Relaxed structures from a DFT study of a Si dangling bond (backed by two O and one Si) near the interface of SiO2 on Si(110)

They can include metastable forms and reference structures, such as a clean host or a free molecule. Learned potentials proposed many of the starting structures, and made any amorphous part.

A periodic cell (H5O73Si152, net moment 1 μB), relaxed in HSE06:
230
Lattice="10.8886 0 0 0 11.5491 0 -0.1241 0.8352 31.0585" pbc="T T T"
Si 1.526 4.094 0.546
Si 1.515 0.316 0.644
Si 7.93 2.163 0.658
Si 2.868 6.046 0.698
Si 7.961 6.084 0.653
Si 1.444 7.9 0.686
Si 2.733 9.867 0.738
Si 2.913 2.204 0.794
Si 8.063 9.931 0.82
Si 6.626 0.217 0.859
Si 6.677 4.136 0.873
Si 6.687 8.035 0.875
Si 0.03 4.116 2.444
Si 0.015 0.297 2.511
Si 9.508 2.2 2.456
Si 9.522 6.04 2.461
Si -0.005 7.958 2.559
Si 9.544 9.909 2.629
Si 4.073 6.04 2.715
Si 3.998 9.883 2.72
Si 5.347 0.251 2.788
Si 4.06 2.21 2.81
Si 5.405 4.123 2.804
Si 5.383 7.993 2.792
Si 1.296 0.281 4.519
Si 8.187 2.195 4.465
Si 1.288 4.127 4.481
Si 8.192 6.042 4.466
Si 1.298 7.963 4.537
Si 6.823 0.27 4.592
Si 2.636 2.206 4.629
Si 6.841 4.121 4.614
Si 2.653 6.043 4.567
Si 6.833 7.969 4.61
Si 2.635 9.896 4.597
Si 8.184 9.898 4.564
Si 9.502 2.194 6.427
Si 10.85 4.125 6.43
Si 9.498 6.049 6.432
Si 5.424 0.275 6.487
Si 10.855 0.273 6.462
Si 4.059 2.201 6.499
Si 5.432 4.121 6.497
Si 4.059 6.041 6.465
Si 5.425 7.968 6.497
Si 10.855 7.967 6.474
Si 4.058 9.896 6.48
Si 9.508 9.895 6.495
Si 1.345 0.27 8.38
Si 6.774 0.272 8.407
Si 2.7 2.198 8.409
Si 8.134 2.196 8.355
Si 1.338 4.122 8.355
Si 6.777 4.121 8.414
Si 2.705 6.043 8.388
Si 8.131 6.049 8.359
Si 1.347 7.968 8.386
Si 6.77 7.97 8.424
Si 2.707 9.894 8.409
Si 8.131 9.894 8.402
Si 4.054 2.195 10.328
Si 9.504 2.193 10.273
Si -0.03 4.124 10.276
Si 5.415 4.12 10.329
Si 4.059 6.046 10.314
Si 9.501 6.051 10.273
Si -0.018 7.97 10.308
Si 4.057 9.893 10.342
Si 9.508 9.891 10.307
Si -0.024 11.816 10.3
Si 5.414 11.819 10.325
Si 5.418 7.971 10.351
Si 2.676 2.194 12.23
Si 8.139 2.19 12.193
Si 1.328 4.128 12.204
Si 6.786 4.122 12.235
Si 2.695 6.049 12.226
Si 8.143 6.051 12.197
Si 1.334 7.973 12.244
Si 8.155 9.892 12.231
Si 1.328 11.81 12.233
Si 6.787 11.807 12.231
Si 6.784 7.979 12.273
Si 2.696 9.895 12.268
Si 4.068 2.178 14.118
Si 9.519 2.186 14.09
Si -0.031 4.119 14.123
Si 5.408 4.109 14.145
Si 4.08 6.065 14.129
Si 9.499 6.057 14.11
Si 5.416 11.815 14.142
Si -0.022 7.972 14.173
Si 5.415 7.99 14.205
Si 4.035 9.898 14.218
Si 9.496 9.884 14.164
Si -0.026 11.809 14.159
Si 1.459 4.102 15.949
Si 8.206 2.191 16.017
Si 6.79 4.089 16.041
Si 2.711 6.064 16.022
Si 8.071 6.052 15.972
Si 8.074 9.897 16.046
Si 2.768 2.159 16.055
Si 1.29 7.962 16.139
Si 1.323 11.842 16.096
Si 6.777 11.845 16.054
Si 6.698 7.983 16.189
Si 2.661 9.89 16.166
Si 0.171 4.192 17.848
Si 9.496 5.932 17.793
Si 9.634 2.326 17.912
Si 4.121 2.177 17.992
Si 5.462 4.099 17.991
Si 4.032 5.968 17.957
Si 10.662 7.959 17.995
Si 9.411 9.963 17.951
Si -0.053 11.818 18.027
Si 5.444 11.786 17.996
Si 5.27 7.933 18.157
Si 3.968 9.967 18.161
O 8.594 2.753 19.119
O 8.574 5.503 19.095
H 3.218 2.196 19.18
O 0.982 4.342 19.291
O 3.11 5.891 19.313
O 8.531 10.103 19.342
O 6.415 11.699 19.323
O 6.37 4.112 19.375
O 0.838 11.603 19.397
O 3.095 10.274 19.543
O 6.074 7.671 19.588
Si 7.954 4.129 19.689
Si 1.908 5.311 20.205
Si 7.425 10.848 20.245
Si 0.275 7.904 20.282
Si 1.738 10.659 20.355
O 1.077 6.576 20.778
O 1.027 9.261 20.769
Si 6.11 8.184 21.114
O 6.662 9.701 21.088
O 8.304 4.127 21.24
O 8.081 11.889 21.291
O 2.479 4.488 21.457
O 1.901 11.45 21.746
O 4.635 8.22 21.792
O 6.989 7.212 22.083
O 4.936 3.952 22.342
O 3.073 2.082 22.358
Si 3.344 3.667 22.517
Si 8.723 4.606 22.701
Si 7.7 0.827 22.785
O 6.616 2.012 22.787
O 9.189 6.165 22.771
Si 2.059 0.974 22.944
O 9.946 3.716 23.238
Si 8.108 7.271 23.271
O 0.691 1.688 23.43
Si 6.079 3.413 23.367
Si 4.461 8.339 23.397
O 8.432 8.864 23.433
O 9.033 1.261 23.558
O 7.351 4.394 23.555
O 7.019 11.155 23.558
O 3.239 9.308 23.759
Si 10.194 2.293 23.969
O 2.938 4.032 24.048
O 4.111 6.874 24.004
O 5.843 8.907 24.034
H 0.407 9.572 23.975
Si 7.243 9.707 24.191
O 2.655 11.766 24.244
O 5.348 3.272 24.813
O 7.843 6.845 24.828
O 0.832 9.883 24.773
Si 2.406 10.252 24.775
Si 3.902 3.793 25.337
Si 3.601 6.694 25.535
O 10.104 2.538 25.573
O 2.003 6.934 25.638
O 7.619 9.931 25.742
O 10.279 7.125 25.944
O 9.031 4.87 26.13
O 4.013 5.228 26.079
Si 8.8 6.468 26.085
O 3.273 2.679 26.305
O 2.908 10.054 26.301
H 6.678 12.25 26.274
O 4.356 7.84 26.373
Si 0.807 7.05 26.715
Si 9.46 3.443 26.752
Si 6.796 10.882 26.779
O 5.349 10.241 26.984
Si 4.091 9.27 27.077
O 8.146 2.792 27.449
O 8.108 7.03 27.43
O 1.391 1.307 27.604
Si 2.664 2.287 27.736
O 0.9 5.788 27.701
O 1.027 8.318 27.677
O 10.496 3.61 27.985
O 7.517 10.879 28.221
O 9.893 12.024 28.386
O 2.191 3.64 28.489
O 9.71 9.426 28.532
O 3.759 1.501 28.632
Si 0.813 4.478 28.607
O 3.869 8.89 28.637
O 7.388 4.949 28.738
Si 7.466 3.355 28.808
Si 7.41 6.546 28.797
Si 0.569 12.117 28.778
O 5.945 2.843 28.894
O 5.899 7.124 28.883
Si 0.386 9.18 28.861
O 1.14 10.611 28.941
Si 8.953 10.806 28.903
Si 4.758 7.985 29.647
Si 4.809 2.064 29.719
O 8.312 2.921 30.13
O 8.283 6.986 30.102
O 0.702 1.321 30.205
O 0.579 4.854 30.163
O 0.511 8.504 30.321
O 3.756 6.998 30.45
O 8.833 10.884 30.505
O 5.52 0.899 30.58
O 4.001 3.036 30.725
O 5.516 8.981 30.663
H 3.554 10.704 30.658
H 5.59 5.024 30.805

A periodic cell (H11O146Si304, charge +1), relaxed in HSE06:
461
Lattice="10.8886 11.5491 0 -10.8886 11.5491 0 -0.1241 0.8352 31.0585" pbc="T T T"
Si 1.531 15.644 0.549
Si 1.529 4.093 0.554
Si -9.378 11.862 0.644
Si 1.513 11.864 0.642
Si 2.869 6.046 0.697
Si -2.927 6.086 0.654
Si 1.445 7.9 0.696
Si -8.158 9.867 0.736
Si 2.733 9.867 0.737
Si -2.957 13.715 0.657
Si 7.932 13.716 0.654
Si -2.928 17.635 0.658
Si 2.872 17.597 0.691
Si 1.444 19.448 0.693
Si -2.825 9.931 0.821
Si 8.062 9.931 0.823
Si -7.976 13.748 0.795
Si 2.913 13.75 0.793
Si -4.2 8.037 0.875
Si 6.687 8.036 0.877
Si -4.259 11.767 0.86
Si 6.629 11.769 0.857
Si -4.212 15.686 0.874
Si 6.678 15.688 0.872
Si 0.031 4.119 2.447
Si 0.033 15.669 2.444
Si 0.014 0.298 2.511
Si -1.379 2.202 2.454
Si -1.366 6.042 2.462
Si 0.015 11.848 2.51
Si -1.378 13.752 2.453
Si -1.366 17.591 2.463
Si -0.004 7.959 2.565
Si -1.343 9.909 2.628
Si -0.004 19.508 2.565
Si -1.343 21.457 2.629
Si 4.075 6.04 2.713
Si -6.89 9.882 2.719
Si 4 9.884 2.718
Si 4.075 17.59 2.711
Si -5.504 7.993 2.791
Si 5.383 7.993 2.794
Si -5.541 11.799 2.787
Si 5.348 11.8 2.786
Si -6.827 13.757 2.81
Si 4.062 13.758 2.809
Si -5.484 15.671 2.804
Si 5.405 15.672 2.802
Si 1.29 4.127 4.482
Si -2.697 6.043 4.466
Si 1.301 7.964 4.539
Si -9.591 11.83 4.518
Si 1.298 11.831 4.517
Si -2.7 13.746 4.461
Si 8.188 13.746 4.461
Si 1.291 15.677 4.48
Si -2.696 17.592 4.467
Si 1.301 19.513 4.541
Si 2.655 6.044 4.565
Si -4.054 7.97 4.609
Si 6.835 7.97 4.61
Si -8.252 9.896 4.596
Si -2.703 9.9 4.562
Si 2.637 9.897 4.595
Si 8.185 9.899 4.563
Si -4.064 11.82 4.589
Si 6.825 11.82 4.588
Si -8.253 13.755 4.629
Si 2.637 13.757 4.628
Si -4.046 15.672 4.612
Si 6.842 15.672 4.611
Si 2.656 17.593 4.565
Si -1.385 2.195 6.423
Si -0.038 4.125 6.429
Si -1.388 6.05 6.431
Si -1.385 13.745 6.423
Si -0.037 15.675 6.428
Si -1.388 17.599 6.432
Si -0.032 0.273 6.46
Si 4.062 6.043 6.461
Si -5.461 7.97 6.496
Si -0.033 7.968 6.473
Si 5.427 7.969 6.496
Si -6.828 9.898 6.478
Si -1.378 9.897 6.493
Si 4.061 9.898 6.476
Si -5.462 11.825 6.483
Si -0.032 11.824 6.459
Si 5.427 11.826 6.483
Si -6.827 13.752 6.497
Si 4.062 13.752 6.496
Si -5.455 15.672 6.494
Si 5.434 15.672 6.494
Si 4.062 17.592 6.462
Si -0.032 19.517 6.477
Si -1.378 21.445 6.494
Si 1.341 4.123 8.352
Si -2.756 6.049 8.357
Si 2.707 6.045 8.381
Si -4.115 7.972 8.421
Si 1.351 7.97 8.382
Si 6.773 7.972 8.421
Si -8.18 9.896 8.406
Si -2.756 9.896 8.399
Si 2.708 9.897 8.403
Si 8.133 9.895 8.399
Si -9.54 11.821 8.377
Si -4.112 11.823 8.402
Si 1.349 11.823 8.375
Si 6.777 11.822 8.402
Si -8.186 13.748 8.406
Si -2.752 13.747 8.35
Si 8.136 13.746 8.351
Si 2.703 13.75 8.406
Si -4.108 15.672 8.41
Si 1.341 15.674 8.351
Si 6.779 15.671 8.411
Si -2.755 17.599 8.358
Si 2.707 17.595 8.384
Si 1.349 19.519 8.388
Si -1.382 2.194 10.267
Si -0.027 4.124 10.271
Si 4.063 6.048 10.304
Si -1.383 6.051 10.27
Si -5.468 7.973 10.347
Si -0.018 7.972 10.3
Si 5.42 7.973 10.347
Si -6.829 9.894 10.338
Si -1.377 9.895 10.305
Si 4.061 9.896 10.334
Si -10.91 11.817 10.296
Si -5.472 11.819 10.319
Si -0.022 11.821 10.294
Si 5.417 11.822 10.32
Si -6.831 13.746 10.324
Si -1.381 13.747 10.266
Si 4.057 13.747 10.325
Si -5.471 15.67 10.324
Si -0.026 15.677 10.271
Si 5.417 15.672 10.325
Si -1.384 17.603 10.271
Si 4.062 17.598 10.31
Si -0.015 19.521 10.311
Si -1.378 21.442 10.305
Si 1.333 4.126 12.196
Si 2.697 6.047 12.213
Si -2.745 6.051 12.192
Si 1.343 7.975 12.228
Si -2.731 9.895 12.227
Si 8.159 9.894 12.229
Si -9.557 11.808 12.228
Si -4.098 11.81 12.222
Si 1.332 11.816 12.225
Si 6.791 11.809 12.224
Si -8.209 13.74 12.226
Si -2.746 13.743 12.185
Si 2.679 13.749 12.227
Si 8.142 13.742 12.186
Si -4.097 15.674 12.228
Si 1.331 15.682 12.197
Si 6.788 15.672 12.23
Si -2.742 17.603 12.195
Si 2.699 17.602 12.223
Si 1.336 19.523 12.25
Si -4.1 7.981 12.27
Si 6.789 7.982 12.268
Si -8.188 9.894 12.265
Si 2.698 9.901 12.257
Si -1.367 2.183 14.082
Si -0.026 4.114 14.115
Si -1.387 6.05 14.105
Si 4.09 6.065 14.107
Si -0.031 7.973 14.145
Si -5.467 11.813 14.132
Si -0.024 11.82 14.15
Si 5.42 11.823 14.136
Si -6.815 13.726 14.113
Si -1.368 13.745 14.082
Si 4.072 13.733 14.115
Si -5.477 15.656 14.135
Si -0.027 15.676 14.115
Si 5.412 15.665 14.14
Si -1.389 17.61 14.111
Si 4.083 17.618 14.127
Si -5.468 7.991 14.202
Si 5.419 7.992 14.2
Si -6.849 9.898 14.215
Si -1.389 9.894 14.162
Si 4.044 9.903 14.201
Si -0.019 19.523 14.183
Si -1.391 21.434 14.163
Si -0.022 23.357 14.153
Si 1.47 4.089 15.938
Si 1.458 15.658 15.943
Si 2.727 6.046 16.005
Si -2.817 6.053 15.968
Si -2.815 9.898 16.045
Si 8.076 9.9 16.044
Si 6.78 11.845 16.045
Si -4.103 11.854 16.04
Si 8.205 13.741 16.006
Si -2.684 13.752 16.005
Si -4.105 15.645 16.037
Si 6.789 15.636 16.042
Si -2.817 17.602 15.974
Si 2.715 17.616 16.022
Si 1.338 7.965 16.07
Si -9.563 11.841 16.09
Si 1.328 11.857 16.083
Si -8.107 13.698 16.055
Si 2.776 13.722 16.055
Si -4.191 7.983 16.195
Si 6.701 7.984 16.185
Si -8.22 9.893 16.164
Si 2.675 9.914 16.152
Si 1.296 19.514 16.15
Si 0.183 4.148 17.836
Si -1.386 5.88 17.786
Si -0.278 7.967 17.842
Si 0.173 15.753 17.841
Si -1.393 17.492 17.794
Si -1.265 2.304 17.903
Si 4.04 5.97 17.94
Si -1.266 13.903 17.901
Si -1.479 21.508 17.949
Si -1.482 10.014 17.957
Si -5.421 11.781 17.984
Si 5.457 11.799 17.992
Si -0.046 11.861 18.012
Si -6.756 13.717 17.997
Si 4.125 13.734 17.997
Si -5.425 15.645 17.995
Si 5.465 15.658 17.997
Si 4.028 17.522 17.96
Si -0.214 19.511 17.999
Si -0.046 23.358 18.022
Si 3.987 9.977 18.14
Si -5.62 7.934 18.161
Si 5.277 7.933 18.156
Si -6.906 9.976 18.152
O -2.281 5.502 19.113
O -2.3 14.316 19.116
O 8.593 14.302 19.11
O -2.305 17.063 19.105
H -7.658 13.726 19.187
H 3.224 13.742 19.186
O 0.982 4.287 19.297
O 3.059 5.926 19.278
O 8.529 10.1 19.34
O -4.427 11.676 19.292
O 6.415 11.695 19.323
O 0.991 15.885 19.279
O 3.104 17.453 19.314
O -2.311 10.079 19.379
O -10.033 11.612 19.382
O 0.843 11.653 19.389
O -4.519 15.68 19.376
O 6.382 15.682 19.375
O -7.76 10.309 19.534
O 3.09 10.277 19.523
O -4.818 7.668 19.592
O 6.056 7.667 19.597
Si -2.926 4.125 19.696
Si -2.934 15.693 19.696
Si 0.731 7.918 19.9
Si 1.912 5.259 20.181
Si 7.425 10.844 20.249
Si 1.898 16.867 20.202
Si -9.128 10.669 20.343
Si 1.756 10.722 20.33
Si -3.447 10.837 20.254
Si 0.285 19.471 20.283
O 1.037 6.579 20.69
O 1.017 9.268 20.664
O 1.067 20.817 20.726
O 1.044 18.114 20.764
H -1.033 19.492 20.94
Si -4.792 8.181 21.12
Si 6.098 8.182 21.125
O -4.22 9.692 21.084
O 6.654 9.697 21.086
O -2.567 4.111 21.242
O -2.595 15.678 21.247
O -2.807 11.888 21.297
O 8.075 11.888 21.293
O 2.478 4.533 21.477
O 2.47 16.044 21.453
O 1.898 11.434 21.746
O -8.962 11.468 21.725
O -6.267 8.231 21.792
O 4.616 8.224 21.793
O -3.917 7.203 22.085
O -3.921 18.755 22.095
O 3.044 13.628 22.34
O -7.837 13.655 22.345
O -5.962 15.513 22.348
O 4.92 15.492 22.335
Si -7.55 15.228 22.533
Si 3.328 15.212 22.511
Si -2.169 4.606 22.706
O -1.71 6.172 22.75
Si -2.174 16.147 22.713
Si -3.205 12.375 22.789
Si 7.694 12.38 22.786
O -4.295 13.556 22.776
O 6.606 13.563 22.783
O -1.718 17.706 22.79
Si -8.837 12.529 22.934
Si 2.044 12.52 22.95
O -0.948 15.257 23.24
O -0.943 3.731 23.256
Si -2.796 7.265 23.274
Si -2.797 18.814 23.284
O 0.685 1.699 23.416
Si -6.445 8.343 23.4
Si 4.441 8.342 23.403
O -2.474 8.857 23.428
O 0.671 13.222 23.426
Si -4.821 14.956 23.371
Si 6.067 14.963 23.363
O -2.482 20.406 23.443
O -3.55 4.401 23.544
O -3.892 11.149 23.547
O 7.014 11.16 23.56
O -1.883 12.817 23.573
O 9.021 12.831 23.555
O -3.544 15.927 23.568
O -7.663 9.31 23.768
O 3.202 9.29 23.761
Si -0.696 2.297 23.972
O 4.102 6.873 24.006
O -5.055 8.897 24.033
O 5.818 8.924 24.031
Si -0.708 13.835 23.976
O 2.923 15.568 24.044
O 4.089 18.424 23.998
O 2.926 4.043 24.059
Si -3.659 9.705 24.186
Si 7.227 9.711 24.194
O -8.222 11.79 24.237
O 2.662 11.769 24.241
O 0.786 10.061 24.624
O 0.799 21.618 24.62
H 0.385 20.758 24.68
O -3.03 6.834 24.833
H 0.355 9.217 24.759
Si -8.496 10.279 24.762
Si 2.382 10.26 24.767
O -5.557 14.813 24.814
O 5.339 14.831 24.811
O -3.054 18.39 24.844
Si -6.996 15.341 25.348
Si 3.889 15.34 25.334
Si 3.609 6.697 25.544
Si 3.589 18.248 25.532
O -0.78 2.533 25.578
O -0.786 14.084 25.579
O 1.989 18.506 25.644
O 2.007 6.952 25.658
O -3.274 9.932 25.734
O 7.598 9.929 25.747
O -0.59 7.15 25.94
O -0.605 18.702 25.942
O -1.815 4.879 26.138
O 4.009 5.229 26.087
Si -2.07 6.472 26.091
O -1.825 16.429 26.139
O 3.985 16.778 26.074
Si -2.084 18.023 26.093
O -8.004 10.038 26.289
O 2.878 10.016 26.29
H -4.198 12.257 26.276
H 6.689 12.261 26.28
O -7.628 14.23 26.313
O 3.268 14.224 26.304
O -6.535 7.839 26.367
O 4.374 7.842 26.371
Si 0.815 7.027 26.745
Si 0.803 18.582 26.738
Si -1.421 3.438 26.758
Si -4.097 10.886 26.772
Si 6.783 10.891 26.781
Si -1.427 14.99 26.759
O -5.554 10.257 26.95
O 5.32 10.275 26.964
Si -6.804 9.275 27.064
Si 4.087 9.273 27.071
O -2.759 7.034 27.434
O -2.752 14.352 27.442
O 8.139 14.353 27.44
O -2.767 18.582 27.441
O -9.5 12.844 27.608
O 1.392 12.844 27.604
O 0.894 5.755 27.702
O 1.02 8.301 27.7
Si -8.228 13.822 27.745
Si 2.664 13.825 27.737
O 0.888 17.31 27.696
O 1.015 19.853 27.695
O -0.395 3.585 28
O -0.396 15.137 27.998
O -3.38 10.864 28.216
O 7.502 10.867 28.225
O -1.001 12.017 28.379
O 9.883 12.017 28.381
O 2.189 3.623 28.507
O -1.185 9.42 28.531
O 2.189 15.176 28.494
O -1.189 20.97 28.531
Si 0.809 4.453 28.625
O -7.012 8.902 28.627
O 3.873 8.894 28.631
O -7.127 13.038 28.633
O 3.762 13.042 28.63
Si 0.81 16.006 28.618
O -3.508 4.957 28.728
O -3.508 16.503 28.736
Si -3.474 6.553 28.796
Si -10.331 12.11 28.78
Si 0.563 12.111 28.777
Si -3.43 14.908 28.806
Si 7.459 14.911 28.802
Si -3.477 18.099 28.803
O -4.982 7.139 28.874
Si 0.376 9.175 28.878
O 1.133 10.604 28.943
Si -1.944 10.801 28.9
Si 8.941 10.801 28.903
O -4.95 14.394 28.89
O 5.94 14.396 28.888
O -4.986 18.681 28.882
Si 0.372 20.723 28.876
O 1.128 22.153 28.946
Si -6.127 7.995 29.64
Si 4.759 7.989 29.647
Si -6.078 13.608 29.719
Si 4.811 13.611 29.717
O -2.602 6.986 30.103
O -2.582 14.473 30.126
O 8.308 14.479 30.123
O -2.604 18.534 30.108
O 0.574 4.848 30.174
O -10.197 12.865 30.206
O 0.695 12.865 30.204
O 0.578 16.398 30.168
O 0.498 8.502 30.337
O 0.496 20.05 30.335
O 3.752 7.002 30.444
O 3.756 18.556 30.439
O -2.061 10.884 30.501
O 8.828 10.882 30.504
O -5.36 12.446 30.578
O 5.527 12.448 30.577
O -5.371 8.986 30.662
O 5.513 8.983 30.666
H -7.337 10.705 30.656
H 3.551 10.705 30.655
O -6.888 14.578 30.726
O 4.001 14.581 30.723
H -5.299 16.575 30.805
H 5.591 16.576 30.802
